Relaxed point defects in Zn2VN3 (Cmc21)

Each is one defect in a periodic cell, named by the atoms that it adds and removes. Nearby atoms may have rearranged, and its site needn't be the most stable one. Unless it was free, the lattice is the bulk crystal's, which may come from another functional.

Zn in place of one N atom (N35V12Zn25, charge +1), loosely relaxed in r2SCAN:
72
Lattice="-9.4752 0 0 -4.7376 8.3326 0 0 0 -10.4506" pbc="T T T"
V -9.47 3.666 -10.441
Zn -6.307 3.675 -10.432
Zn -3.151 3.668 -10.448
Zn -7.882 6.463 -10.436
Zn -1.562 0.918 -10.331
N -4.818 0.782 -8.684
N -4.72 6.346 -8.624
N -9.51 3.546 -8.529
N -10.941 6.696 -8.518
N -6.199 3.724 -8.407
N -3.266 3.707 -8.403
N -8.008 6.556 -8.415
N -1.397 1.086 -8.3
Zn -8.848 1.346 -8.273
Zn -3.32 1.74 -7.915
Zn -6.384 1.8 -7.872
V -4.745 4.613 -7.902
Zn -11.269 4.954 -7.913
V -9.442 7.435 -7.891
Zn -7.898 4.637 -7.8
Zn -12.634 7.464 -7.849
Zn -6.289 7.479 -7.809
V -10.556 2.754 -7.221
N -9.396 1.95 -5.984
N -10.899 4.41 -5.955
N -4.707 4.704 -6.041
N -9.433 7.496 -6.023
N -3.166 1.766 -5.87
N -6.129 1.734 -5.847
N -7.949 4.549 -5.79
N -12.715 7.278 -5.845
N -6.145 7.291 -5.799
V -4.663 0.895 -5.309
Zn -11.018 6.381 -5.255
V -4.706 6.419 -5.282
Zn -1.508 0.828 -5.156
Zn -7.851 0.853 -5.23
Zn -6.267 3.647 -5.22
V -9.364 3.677 -5.204
Zn -3.164 3.677 -5.184
Zn -7.848 6.448 -5.188
N -4.681 0.803 -3.456
N -4.713 6.345 -3.415
N -9.441 3.565 -3.315
N -7.981 0.982 -3.195
N -1.404 0.985 -3.169
N -6.148 3.775 -3.201
N -3.253 3.76 -3.186
N -10.874 6.513 -3.248
N -7.971 6.532 -3.176
Zn -6.265 1.856 -2.663
V -4.703 4.637 -2.652
Zn -12.59 7.387 -2.659
V -9.427 7.405 -2.704
Zn -3.108 1.85 -2.594
V -9.428 1.853 -2.623
Zn -11.018 4.62 -2.584
Zn -7.856 4.622 -2.56
Zn -6.268 7.407 -2.562
N -4.727 4.731 -0.777
N -9.444 7.504 -0.843
N -9.443 1.943 -0.706
N -6.152 1.79 -0.634
N -3.263 1.754 -0.577
N -12.75 7.301 -0.626
N -10.908 4.532 -0.55
N -8.022 4.537 -0.529
N -6.172 7.346 -0.544
Zn -7.822 0.868 -0.14
V -4.728 0.886 -0.107
Zn -11.027 6.468 -0.079
V -4.73 6.447 -0.047

Zn in place of one N atom (N35V12Zn25, charge +3), relaxed in r2SCAN:
72
Lattice="-9.4752 0 0 -4.7376 8.3326 0 0 0 -10.4506" pbc="T T T"
Zn -1.62 0.933 -10.439
Zn -6.353 3.722 -10.435
Zn -3.188 3.722 -10.417
Zn -11.06 6.479 -10.444
Zn -7.898 6.472 -10.422
Zn -7.269 1.116 -9.136
N -4.767 0.853 -8.584
N -9.435 3.536 -8.608
N -4.728 6.415 -8.613
N -1.376 1.012 -8.422
N -6.181 3.83 -8.404
N -3.28 3.789 -8.397
N -10.94 6.599 -8.429
N -8.043 6.577 -8.402
V -9.471 1.902 -7.851
V -4.713 4.707 -7.876
V -9.475 7.445 -7.85
Zn -3.085 1.897 -7.805
Zn -11.064 4.68 -7.819
Zn -7.895 4.674 -7.79
Zn -6.327 7.413 -7.805
Zn -12.642 7.318 -7.735
Zn -5.837 2.162 -7.477
N -9.467 1.96 -6.047
N -4.733 4.757 -6.014
N -9.481 7.549 -5.996
N -3.292 1.79 -5.804
N -10.938 4.578 -5.823
N -8.036 4.589 -5.792
N -6.204 7.34 -5.807
N -12.767 7.358 -5.77
N -6.178 1.835 -5.622
V -9.493 3.721 -5.295
V -4.769 6.47 -5.265
Zn -7.887 0.913 -5.192
V -4.709 0.907 -5.199
Zn -1.588 0.907 -5.232
Zn -3.162 3.708 -5.179
Zn -11.042 6.476 -5.205
Zn -7.91 6.493 -5.181
Zn -6.335 3.791 -5.123
N -9.513 3.633 -3.443
N -4.806 6.361 -3.41
N -4.717 0.818 -3.345
N -1.498 1.016 -3.234
N -3.314 3.8 -3.165
N -10.892 6.547 -3.197
N -8.027 6.563 -3.167
N -8.057 0.989 -3.12
N -6.223 3.804 -3.125
Zn -12.643 7.289 -2.754
V -9.568 1.929 -2.729
Zn -6.279 1.896 -2.707
Zn -3.167 1.9 -2.572
Zn -11.076 4.656 -2.583
Zn -7.941 4.662 -2.58
V -4.759 4.665 -2.617
V -9.46 7.423 -2.626
Zn -6.334 7.443 -2.583
Zn -8.022 0.849 -0.977
N -9.614 2.009 -0.869
N -4.771 4.755 -0.75
N -9.473 7.543 -0.746
N -3.343 1.805 -0.555
N -8.07 4.562 -0.563
N -12.767 7.276 -0.642
N -6.2 7.366 -0.566
N -10.947 4.575 -0.549
N -6.308 1.743 -0.437
V -9.515 3.691 -0.057
V -4.748 0.9 -0.015
V -4.763 6.48 -0.046

Zn in place of one N atom (N35V12Zn25, charge +5), loosely relaxed in r2SCAN:
72
Lattice="-9.4752 0 0 -4.7376 8.3326 0 0 0 -10.4506" pbc="T T T"
Zn -1.63 0.901 -10.443
Zn -3.158 3.688 -10.397
Zn -11.045 6.499 -10.434
Zn -7.922 6.494 -10.416
Zn -7.424 2.418 -9.352
N -4.685 0.801 -8.596
N -9.293 3.371 -8.637
N -4.732 6.349 -8.603
N -1.399 0.956 -8.408
N -6.229 3.723 -8.419
N -3.272 3.751 -8.379
N -10.889 6.52 -8.434
N -8.018 6.54 -8.394
V -4.735 4.629 -7.894
V -9.452 7.411 -7.851
V -9.514 1.784 -7.758
Zn -3.081 1.844 -7.766
Zn -11.036 4.622 -7.802
Zn -6.319 7.359 -7.783
Zn -7.882 4.7 -7.719
Zn -12.583 7.09 -7.72
Zn -5.796 1.992 -7.503
N -9.568 1.941 -5.989
N -4.755 4.734 -6.049
N -9.485 7.53 -5.995
N -3.331 1.773 -5.779
N -10.951 4.575 -5.814
N -8.058 4.562 -5.758
N -6.227 7.323 -5.786
N -12.792 7.384 -5.818
N -6.226 1.809 -5.657
V -9.521 3.708 -5.255
V -4.786 6.458 -5.29
Zn -7.921 0.904 -5.158
V -4.746 0.882 -5.19
Zn -1.66 0.87 -5.164
Zn -3.179 3.693 -5.2
Zn -11.06 6.479 -5.196
Zn -7.93 6.478 -5.161
Zn -6.348 3.75 -5.127
N -9.534 3.617 -3.412
N -4.78 6.375 -3.444
N -4.733 0.818 -3.34
N -1.496 0.993 -3.185
N -3.296 3.777 -3.194
N -10.905 6.552 -3.193
N -8.031 6.562 -3.155
N -8.062 0.987 -3.114
N -6.207 3.815 -3.122
V -9.559 1.901 -2.701
Zn -6.3 1.893 -2.691
V -4.713 4.676 -2.677
Zn -12.641 7.326 -2.723
Zn -3.171 1.888 -2.566
Zn -11.088 4.664 -2.587
Zn -7.961 4.661 -2.621
V -9.469 7.428 -2.623
Zn -6.326 7.415 -2.575
Zn -7.965 0.846 -0.801
N -9.588 1.99 -0.829
N -4.615 4.807 -0.806
N -9.486 7.571 -0.745
N -8.085 4.569 -0.569
N -12.743 7.292 -0.623
N -6.193 7.336 -0.556
N -3.344 1.787 -0.547
N -6.283 1.875 -0.479
N -10.96 4.591 -0.541
Zn -6.241 3.931 -0.34
V -9.545 3.69 -0.087
V -4.767 0.92 0
V -4.729 6.497 -0.041

Zn in place of one N atom (N35V12Zn25, charge -1), loosely relaxed in r2SCAN:
72
Lattice="-9.4752 0 0 -4.7376 8.3326 0 0 0 -10.4506" pbc="T T T"
Zn -6.31 3.671 -10.407
Zn -3.163 3.671 -10.409
Zn -11.032 6.437 -10.397
Zn -7.911 6.438 -10.396
V -9.466 1.722 -8.95
N -4.745 0.83 -8.625
N -9.477 3.606 -8.606
N -4.737 6.35 -8.614
N -7.952 0.931 -8.486
N -1.517 0.934 -8.481
N -6.18 3.761 -8.406
N -3.291 3.751 -8.406
N -10.924 6.571 -8.394
N -8.021 6.566 -8.392
Zn -11.053 4.645 -7.859
Zn -7.897 4.641 -7.857
V -4.729 4.628 -7.866
V -9.467 7.445 -7.873
Zn -3.146 1.846 -7.808
Zn -6.33 1.852 -7.811
Zn -12.639 7.417 -7.785
Zn -6.301 7.414 -7.783
Zn -9.497 2.416 -6.449
N -4.732 4.712 -6.004
N -9.465 7.556 -6.01
N -10.969 4.508 -5.867
N -7.973 4.528 -5.865
N -6.241 1.766 -5.793
N -3.235 1.756 -5.792
N -12.761 7.32 -5.776
N -6.181 7.331 -5.769
V -4.745 0.926 -5.278
V -4.739 6.425 -5.26
Zn -6.319 3.673 -5.206
Zn -3.155 3.669 -5.209
Zn -11.044 6.497 -5.197
Zn -7.902 6.506 -5.191
Zn -7.981 0.897 -5.136
Zn -1.497 0.895 -5.116
V -9.468 4.329 -4.934
N -4.74 0.827 -3.412
N -4.737 6.363 -3.392
N -9.481 3.585 -3.24
N -6.182 3.794 -3.192
N -3.287 3.789 -3.192
N -10.913 6.589 -3.168
N -8.028 6.574 -3.164
N -8.042 1.027 -3.089
N -1.431 1.034 -3.083
Zn -6.306 1.889 -2.623
Zn -3.167 1.89 -2.619
V -4.729 4.648 -2.644
Zn -12.641 7.412 -2.602
Zn -6.301 7.409 -2.598
V -9.466 7.466 -2.623
Zn -11.076 4.671 -2.549
Zn -7.87 4.666 -2.539
V -9.466 1.884 -2.438
N -4.733 4.694 -0.779
N -9.466 7.516 -0.751
N -6.159 1.794 -0.606
N -3.317 1.786 -0.607
N -10.984 4.562 -0.568
N -7.964 4.559 -0.561
N -12.752 7.226 -0.6
N -6.192 7.235 -0.595
N -9.473 1.839 -0.483
Zn -7.715 0.751 -0.091
Zn -1.762 0.752 -0.081
V -9.478 3.747 -0.073
V -4.743 0.902 -0.037
V -4.739 6.395 -0.027

Zn in place of one N atom (N35V12Zn25, charge +2, atomic moments summing to 0.9 μB), loosely relaxed in r2SCAN:
72
Lattice="-9.4752 0 0 -4.7376 8.3326 0 0 0 -10.4506" pbc="T T T"
Zn -1.575 0.909 -10.357
V -9.467 3.664 -10.438
Zn -6.297 3.676 -10.43
Zn -3.149 3.669 -10.439
Zn -7.883 6.463 -10.436
N -4.831 0.773 -8.687
N -4.713 6.345 -8.615
N -9.508 3.527 -8.521
N -10.937 6.691 -8.524
N -6.179 3.73 -8.398
N -3.23 3.708 -8.386
N -8.007 6.552 -8.414
N -1.404 1.086 -8.306
Zn -8.81 1.347 -8.328
Zn -3.37 1.748 -7.906
Zn -6.375 1.804 -7.86
V -4.726 4.615 -7.891
Zn -11.223 4.948 -7.913
V -9.443 7.431 -7.89
Zn -12.627 7.455 -7.851
Zn -7.889 4.637 -7.802
Zn -6.294 7.46 -7.811
V -10.587 2.675 -7.276
N -9.425 1.997 -5.987
N -10.883 4.375 -5.959
N -4.703 4.715 -6.039
N -9.438 7.499 -6.022
N -3.178 1.769 -5.874
N -6.14 1.745 -5.838
N -7.964 4.547 -5.782
N -12.716 7.293 -5.847
N -6.146 7.308 -5.802
V -4.674 0.895 -5.306
Zn -11.02 6.399 -5.251
V -4.707 6.433 -5.283
Zn -7.853 0.865 -5.227
V -9.372 3.693 -5.175
Zn -6.262 3.657 -5.211
Zn -3.165 3.674 -5.178
Zn -7.846 6.46 -5.186
Zn -1.541 0.832 -5.132
N -4.685 0.802 -3.457
N -4.716 6.347 -3.421
N -9.436 3.575 -3.32
N -10.875 6.508 -3.253
N -7.995 0.987 -3.195
N -1.402 0.991 -3.155
N -6.149 3.78 -3.197
N -3.254 3.759 -3.185
N -7.971 6.532 -3.178
Zn -6.263 1.861 -2.666
V -4.701 4.64 -2.651
Zn -12.59 7.379 -2.668
V -9.429 7.404 -2.705
V -9.429 1.853 -2.608
Zn -3.117 1.85 -2.589
Zn -11.029 4.624 -2.576
Zn -6.27 7.402 -2.558
Zn -7.845 4.633 -2.546
N -4.721 4.731 -0.774
N -9.443 7.503 -0.845
N -9.444 1.936 -0.701
N -6.146 1.795 -0.64
N -3.265 1.757 -0.572
N -12.748 7.29 -0.636
N -10.901 4.528 -0.545
N -8.02 4.532 -0.518
N -6.17 7.34 -0.54
Zn -7.809 0.857 -0.198
V -4.729 0.884 -0.11
Zn -11.024 6.467 -0.085
V -4.727 6.443 -0.047

V in place of one N atom (N35V13Zn24, charge +2, atomic moments summing to 1.8 μB), loosely relaxed in r2SCAN:
72
Lattice="-9.4752 0 0 -4.7376 8.3326 0 0 0 -10.4506" pbc="T T T"
Zn -6.32 3.701 -10.392
Zn -3.168 3.686 -10.393
V -9.462 3.809 -10.437
Zn -11.035 6.451 -10.381
V -9.521 1.724 -8.926
N -4.64 0.761 -8.682
N -4.757 6.337 -8.581
N -1.547 0.95 -8.493
N -9.388 3.568 -8.504
N -3.301 3.766 -8.368
N -10.921 6.53 -8.37
N -8.001 6.675 -8.438
N -7.999 0.997 -8.299
N -6.258 3.708 -8.325
Zn -6.093 1.743 -7.986
Zn -7.838 4.876 -7.956
V -9.484 7.432 -7.858
Zn -3.123 1.867 -7.779
Zn -11.022 4.584 -7.757
V -4.752 4.624 -7.844
Zn -12.631 7.4 -7.754
Zn -6.269 7.456 -7.767
V -8.125 2.638 -6.952
N -4.739 4.756 -5.993
N -9.52 7.541 -5.985
N -6.4 1.814 -5.874
N -3.373 1.771 -5.786
N -8.055 4.448 -5.85
N -6.216 7.389 -5.761
N -10.945 4.496 -5.738
N -12.797 7.349 -5.736
V -4.872 0.93 -5.296
Zn -3.196 3.682 -5.173
Zn -11.093 6.443 -5.185
Zn -7.916 6.439 -5.239
V -4.771 6.47 -5.239
Zn -1.628 0.939 -5.146
V -9.528 3.697 -5.073
Zn -6.278 3.726 -5.139
Zn -8.1 0.892 -5.03
N -4.817 0.824 -3.45
N -4.765 6.36 -3.384
N -9.499 3.574 -3.231
N -6.21 3.787 -3.161
N -3.32 3.789 -3.169
N -10.955 6.537 -3.181
N -8.06 6.547 -3.233
N -1.462 1.03 -3.106
N -8.084 0.986 -3.022
V -9.507 7.423 -2.697
Zn -6.337 1.89 -2.591
Zn -3.229 1.881 -2.649
Zn -7.899 4.674 -2.555
V -4.755 4.652 -2.617
Zn -12.662 7.357 -2.562
Zn -6.347 7.391 -2.626
V -9.51 1.866 -2.468
Zn -11.101 4.647 -2.525
N -9.49 7.517 -0.832
N -4.74 4.716 -0.744
N -6.171 1.814 -0.566
N -3.336 1.81 -0.639
N -6.178 7.269 -0.616
N -9.472 1.915 -0.471
N -10.964 4.564 -0.522
N -7.979 4.59 -0.548
N -12.752 7.253 -0.548
Zn -7.745 0.789 -0.127
Zn -1.783 0.782 -0.108
V -4.736 0.891 -0.093
V -4.749 6.417 -0.009
Zn -7.915 6.505 -0.014

V in place of one N atom (N35V13Zn24, charge +4, atomic moments summing to 1.8 μB), loosely relaxed in r2SCAN:
72
Lattice="-9.4752 0 0 -4.7376 8.3326 0 0 0 -10.4506" pbc="T T T"
Zn -1.554 0.939 -10.399
Zn -6.312 3.705 -10.399
Zn -3.151 3.743 -10.395
Zn -7.855 6.468 -10.401
V -4.702 6.502 -10.38
V -11.495 8.112 -9.285
N -4.946 0.725 -8.681
N -9.483 3.514 -8.587
N -4.853 6.325 -8.535
N -1.4 0.984 -8.382
N -6.235 3.73 -8.386
N -3.321 3.757 -8.397
N -8.065 6.524 -8.402
N -11.069 6.644 -8.276
V -9.454 1.851 -7.864
Zn -3.156 1.876 -7.818
Zn -11.112 4.65 -7.828
Zn -7.919 4.623 -7.793
V -4.784 4.595 -7.835
V -9.435 7.42 -7.774
Zn -6.398 7.408 -7.75
Zn -6.341 1.913 -7.696
Zn -12.934 7.259 -7.465
N -9.469 1.929 -6.065
N -4.754 4.726 -5.975
N -9.448 7.52 -5.92
N -3.27 1.767 -5.838
N -10.936 4.561 -5.815
N -8.038 4.558 -5.79
N -6.185 7.319 -5.758
N -6.18 1.803 -5.733
N -12.763 7.316 -5.539
V -9.486 3.689 -5.306
V -4.709 0.919 -5.246
Zn -1.588 0.897 -5.214
Zn -7.874 0.953 -5.203
Zn -6.338 3.714 -5.157
Zn -3.168 3.676 -5.207
Zn -10.986 6.427 -5.173
Zn -7.88 6.444 -5.168
V -4.804 6.406 -5.174
N -4.671 0.836 -3.388
N -9.464 3.609 -3.446
N -4.808 6.366 -3.312
N -1.457 1.006 -3.212
N -3.331 3.787 -3.185
N -7.985 6.547 -3.162
N -8.005 1.032 -3.084
N -6.203 3.83 -3.141
N -10.893 6.527 -3.053
Zn -12.634 7.412 -3.066
V -9.534 1.924 -2.699
Zn -6.203 1.924 -2.706
Zn -11.066 4.534 -2.682
V -9.382 7.461 -2.671
Zn -3.126 1.904 -2.575
Zn -7.913 4.646 -2.551
V -4.747 4.662 -2.587
Zn -6.318 7.452 -2.525
Zn -7.918 1.039 -0.866
N -9.575 2.026 -0.832
Zn -11.02 6.428 -0.812
N -9.358 7.568 -0.802
N -4.705 4.838 -0.699
N -6.139 1.804 -0.595
N -10.924 4.538 -0.585
N -3.215 1.844 -0.548
N -8.029 4.561 -0.537
N -6.109 7.361 -0.506
N -12.612 7.496 -0.263
V -4.665 0.961 -0.104
V -9.486 3.703 -0.031

V in place of one N atom (N35V13Zn24, charge +6), loosely relaxed in r2SCAN:
72
Lattice="-9.4752 0 0 -4.7376 8.3326 0 0 0 -10.4506" pbc="T T T"
Zn -6.374 3.817 -10.407
Zn -3.209 3.758 -10.444
Zn -11.01 6.491 -10.404
Zn -7.936 6.525 -10.441
V -9.528 1.83 -8.885
N -9.561 3.612 -8.709
N -4.723 0.81 -8.626
N -4.814 6.4 -8.573
N -1.516 1.048 -8.452
N -6.264 3.848 -8.384
N -3.356 3.814 -8.419
N -10.904 6.521 -8.385
N -8.048 6.564 -8.423
Zn -6.227 1.941 -8.104
N -8.057 1.041 -8.048
Zn -12.628 7.315 -8.048
V -4.786 4.686 -7.853
V -9.465 7.438 -7.887
Zn -3.187 1.927 -7.839
Zn -11.101 4.596 -7.83
Zn -7.982 4.66 -7.818
Zn -6.376 7.456 -7.831
V -8.01 1.047 -6.254
N -4.754 4.846 -5.971
N -9.457 7.564 -5.99
N -6.398 1.719 -5.815
N -3.278 1.79 -5.822
N -10.921 4.381 -5.825
N -8.103 4.546 -5.794
N -6.192 7.424 -5.811
N -12.716 7.623 -5.73
V -4.715 0.928 -5.334
Zn -10.896 6.274 -5.335
V -4.771 6.562 -5.276
V -9.459 3.612 -5.202
Zn -6.362 3.738 -5.235
Zn -3.221 3.715 -5.197
Zn -7.88 6.472 -5.23
Zn -1.593 0.95 -5.126
Zn -6.95 0.1 -4.105
N -4.82 0.85 -3.49
N -4.831 6.412 -3.456
N -9.485 3.563 -3.342
N -6.241 3.841 -3.255
N -11.013 6.631 -3.292
N -3.348 3.813 -3.212
N -8.073 6.603 -3.233
N -1.447 1.05 -3.13
N -8.046 1.011 -2.787
Zn -11.117 4.674 -2.661
V -4.794 4.678 -2.682
V -9.493 7.455 -2.679
Zn -3.197 1.94 -2.614
Zn -7.921 4.705 -2.625
Zn -6.373 7.435 -2.596
V -9.53 1.911 -2.495
Zn -6.236 2.081 -2.474
Zn -12.801 7.101 -2.368
N -4.785 4.777 -0.82
N -9.504 7.572 -0.844
N -11.008 4.644 -0.666
N -3.361 1.85 -0.618
N -8.046 4.652 -0.632
N -6.21 7.331 -0.596
Zn -7.81 0.87 -0.511
N -6.181 1.899 -0.492
N -9.518 1.976 -0.419
N -12.776 7.292 -0.432
Zn -1.808 0.837 -0.089
V -4.76 0.942 -0.05
V -9.532 3.883 -0.125
V -4.811 6.441 -0.003

V in place of one N atom (N35V13Zn24, charge +3, atomic moments summing to 0.9 μB), loosely relaxed in r2SCAN:
72
Lattice="-9.4752 0 0 -4.7376 8.3326 0 0 0 -10.4506" pbc="T T T"
Zn -6.299 3.71 -10.421
Zn -3.158 3.693 -10.393
V -9.456 3.804 -10.44
Zn -11.028 6.468 -10.383
V -9.536 1.731 -8.904
N -4.634 0.757 -8.681
N -4.738 6.352 -8.579
N -1.55 0.946 -8.475
N -9.375 3.551 -8.488
N -6.217 3.729 -8.35
N -3.277 3.775 -8.368
N -10.924 6.54 -8.369
N -8.003 6.667 -8.437
N -8.003 1.057 -8.263
Zn -6.091 1.77 -8.06
Zn -7.815 4.851 -8.058
V -9.481 7.43 -7.859
Zn -3.131 1.874 -7.789
Zn -11.007 4.595 -7.76
V -4.721 4.641 -7.847
Zn -12.626 7.424 -7.755
Zn -6.269 7.443 -7.771
V -8.023 2.681 -6.851
N -4.723 4.753 -5.99
N -9.526 7.536 -5.98
N -6.437 1.82 -5.899
N -8.049 4.386 -5.872
N -3.4 1.766 -5.796
N -6.23 7.354 -5.768
N -10.934 4.482 -5.74
N -12.803 7.35 -5.743
V -4.888 0.919 -5.305
Zn -7.925 6.405 -5.252
Zn -3.196 3.674 -5.169
Zn -11.107 6.441 -5.182
V -4.771 6.464 -5.236
Zn -1.745 0.854 -5.111
V -9.557 3.659 -5.053
Zn -6.226 3.724 -5.119
Zn -8.116 0.863 -5.013
N -4.825 0.833 -3.47
N -4.764 6.363 -3.383
N -9.516 3.574 -3.226
N -6.216 3.787 -3.157
N -3.32 3.793 -3.172
N -10.96 6.543 -3.184
N -8.065 6.543 -3.248
N -1.474 1.035 -3.116
N -8.1 0.993 -3.017
V -9.509 7.423 -2.707
Zn -6.348 1.892 -2.585
Zn -3.243 1.89 -2.634
Zn -7.903 4.678 -2.56
V -4.753 4.656 -2.617
Zn -6.351 7.381 -2.618
V -9.524 1.86 -2.459
Zn -11.112 4.659 -2.519
Zn -12.664 7.358 -2.549
N -4.723 4.727 -0.751
N -9.484 7.522 -0.845
N -6.171 1.812 -0.564
N -3.335 1.816 -0.631
N -7.979 4.589 -0.551
N -6.175 7.273 -0.613
N -9.48 1.913 -0.454
N -10.947 4.575 -0.516
N -12.747 7.267 -0.54
Zn -7.753 0.802 -0.106
Zn -1.783 0.783 -0.104
V -4.733 0.89 -0.095
V -4.741 6.426 -0.008
Zn -7.915 6.514 -0.023

V in place of one N atom (N35V13Zn24, charge +1, atomic moments summing to 0.9 μB), loosely relaxed in r2SCAN:
72
Lattice="-9.4752 0 0 -4.7376 8.3326 0 0 0 -10.4506" pbc="T T T"
Zn -6.314 3.697 -10.415
Zn -3.166 3.684 -10.394
V -9.466 3.822 -10.448
Zn -11.033 6.455 -10.384
V -9.518 1.721 -8.909
N -4.668 0.778 -8.672
N -4.755 6.347 -8.585
N -1.555 0.956 -8.49
N -9.39 3.591 -8.527
N -7.99 0.974 -8.351
N -6.218 3.73 -8.367
N -3.287 3.771 -8.373
N -10.915 6.535 -8.373
N -8.002 6.671 -8.426
Zn -6.147 1.765 -7.974
Zn -7.816 4.851 -7.968
V -4.738 4.632 -7.85
V -9.484 7.44 -7.853
Zn -3.141 1.868 -7.776
Zn -11.006 4.585 -7.752
Zn -12.63 7.405 -7.755
Zn -6.275 7.466 -7.751
V -8.194 2.661 -6.878
N -4.752 4.754 -5.996
N -9.523 7.543 -5.984
N -6.414 1.807 -5.856
N -3.368 1.763 -5.778
N -10.972 4.504 -5.752
N -8.036 4.469 -5.847
N -12.797 7.338 -5.739
N -6.207 7.414 -5.746
V -4.874 0.935 -5.296
Zn -7.905 6.428 -5.255
Zn -1.502 1.027 -5.186
Zn -3.201 3.682 -5.178
Zn -11.094 6.433 -5.188
V -4.778 6.469 -5.242
V -9.555 3.678 -5.078
Zn -6.292 3.729 -5.141
Zn -8.153 0.882 -5.024
N -4.822 0.813 -3.449
N -4.764 6.35 -3.384
N -9.493 3.55 -3.187
N -6.207 3.776 -3.156
N -3.32 3.776 -3.17
N -10.948 6.524 -3.179
N -8.058 6.544 -3.234
N -1.473 1.012 -3.091
N -8.08 0.959 -3.016
Zn -3.227 1.864 -2.661
V -9.502 7.417 -2.695
Zn -6.35 1.874 -2.6
V -4.752 4.642 -2.621
Zn -7.901 4.665 -2.563
Zn -12.653 7.346 -2.56
Zn -6.344 7.39 -2.63
V -9.51 1.851 -2.472
Zn -11.09 4.625 -2.53
N -4.733 4.718 -0.75
N -9.482 7.517 -0.827
N -6.173 1.803 -0.577
N -3.337 1.807 -0.639
N -7.971 4.599 -0.552
N -6.175 7.271 -0.613
N -9.473 1.925 -0.47
N -10.973 4.574 -0.527
N -12.751 7.256 -0.548
Zn -7.754 0.794 -0.087
Zn -1.77 0.791 -0.107
V -4.739 0.892 -0.087
V -4.746 6.419 -0.01
Zn -7.908 6.507 -0.003

V in place of one N atom (N35V13Zn24, charge +5, atomic moments summing to 0.9 μB), loosely relaxed in r2SCAN:
72
Lattice="-9.4752 0 0 -4.7376 8.3326 0 0 0 -10.4506" pbc="T T T"
Zn -1.567 0.936 -10.4
Zn -6.317 3.655 -10.396
Zn -3.153 3.758 -10.393
Zn -7.847 6.43 -10.394
V -4.726 6.492 -10.376
V -11.517 8.179 -9.372
N -4.902 0.709 -8.644
N -9.478 3.519 -8.584
N -4.851 6.342 -8.532
N -1.404 0.991 -8.385
N -6.219 3.726 -8.384
N -3.297 3.792 -8.395
N -8.07 6.523 -8.386
N -11.054 6.751 -8.345
V -9.452 1.85 -7.875
Zn -3.107 1.932 -7.787
Zn -7.903 4.611 -7.781
V -4.777 4.611 -7.834
Zn -11.09 4.692 -7.847
V -9.421 7.43 -7.764
Zn -6.263 1.929 -7.663
Zn -6.394 7.416 -7.746
Zn -12.949 7.357 -7.492
N -9.472 1.93 -6.079
N -4.76 4.724 -5.978
N -9.435 7.517 -5.937
N -3.273 1.774 -5.823
N -8.03 4.549 -5.785
N -10.932 4.579 -5.84
N -6.189 7.319 -5.762
N -6.177 1.799 -5.712
N -12.766 7.322 -5.56
V -9.49 3.694 -5.317
V -4.703 0.922 -5.232
Zn -1.586 0.895 -5.214
Zn -7.881 0.959 -5.199
Zn -3.161 3.695 -5.204
Zn -10.991 6.435 -5.181
Zn -7.872 6.432 -5.164
V -4.806 6.407 -5.185
Zn -6.335 3.713 -5.129
N -9.478 3.606 -3.46
N -4.67 0.826 -3.378
N -4.819 6.35 -3.322
N -1.468 0.995 -3.216
N -3.332 3.79 -3.18
N -7.984 6.527 -3.164
N -8.017 1.017 -3.076
N -6.205 3.792 -3.107
N -10.89 6.527 -3.059
Zn -12.638 7.392 -3.115
V -9.556 1.925 -2.712
Zn -6.211 1.885 -2.704
Zn -11.068 4.539 -2.679
V -9.374 7.445 -2.67
Zn -3.129 1.906 -2.587
Zn -7.922 4.625 -2.553
V -4.754 4.652 -2.58
Zn -6.321 7.44 -2.528
Zn -7.974 1.028 -0.929
N -9.614 2.033 -0.845
Zn -11.015 6.441 -0.812
N -9.331 7.546 -0.797
N -4.722 4.829 -0.688
N -3.236 1.859 -0.555
N -10.927 4.555 -0.576
N -6.186 1.678 -0.462
N -8.023 4.532 -0.537
N -6.124 7.357 -0.504
N -12.625 7.501 -0.249
V -4.622 0.918 -0.084
V -9.495 3.702 -0.031

V in place of one N atom (N35V13Zn24, charge +7, atomic moments summing to 0.7 μB), loosely relaxed in r2SCAN:
72
Lattice="-9.4752 0 0 -4.7376 8.3326 0 0 0 -10.4506" pbc="T T T"
Zn -6.369 3.816 -10.407
Zn -3.209 3.765 -10.434
Zn -11.001 6.498 -10.414
Zn -7.931 6.525 -10.448
V -9.508 1.811 -8.893
N -9.548 3.586 -8.676
N -4.712 0.807 -8.629
N -4.816 6.389 -8.578
N -1.493 1.046 -8.44
N -6.253 3.842 -8.379
N -3.344 3.81 -8.407
N -10.891 6.519 -8.392
N -8.041 6.563 -8.429
N -8.033 1.012 -8.052
Zn -6.22 1.938 -8.136
Zn -12.623 7.3 -8.112
Zn -3.175 1.92 -7.85
V -4.776 4.68 -7.852
V -9.455 7.437 -7.893
Zn -11.093 4.605 -7.842
Zn -7.963 4.667 -7.837
Zn -6.371 7.451 -7.843
V -7.99 0.999 -6.264
N -4.751 4.845 -5.964
N -9.449 7.572 -5.991
N -6.415 1.708 -5.817
N -3.3 1.813 -5.83
N -10.928 4.437 -5.816
N -8.113 4.536 -5.807
N -6.182 7.406 -5.826
N -12.69 7.614 -5.719
V -4.729 0.93 -5.336
Zn -10.924 6.327 -5.337
V -4.762 6.546 -5.273
V -9.489 3.653 -5.21
Zn -6.359 3.749 -5.236
Zn -3.216 3.723 -5.187
Zn -7.887 6.457 -5.238
Zn -1.815 0.805 -5.03
Zn -6.938 0.124 -4.063
N -4.818 0.856 -3.497
N -4.824 6.417 -3.459
N -9.496 3.579 -3.361
N -6.245 3.848 -3.264
N -11.01 6.639 -3.288
N -3.345 3.823 -3.209
N -8.064 6.604 -3.244
N -1.457 1.061 -3.125
N -8.061 1.05 -2.8
V -4.794 4.68 -2.682
V -9.484 7.456 -2.682
Zn -3.209 1.961 -2.591
Zn -11.118 4.681 -2.645
Zn -7.921 4.709 -2.62
Zn -6.365 7.424 -2.581
V -9.541 1.934 -2.49
Zn -6.225 2.103 -2.46
Zn -12.79 7.08 -2.365
N -9.493 7.572 -0.852
N -4.784 4.776 -0.823
N -11.001 4.641 -0.654
Zn -7.809 0.871 -0.55
N -3.36 1.857 -0.606
N -8.047 4.645 -0.629
N -6.208 7.334 -0.593
N -6.18 1.896 -0.49
N -9.52 1.983 -0.419
N -12.773 7.295 -0.434
Zn -1.807 0.84 -0.096
V -4.755 0.939 -0.052
V -9.528 3.892 -0.095
V -4.81 6.439 -0.005
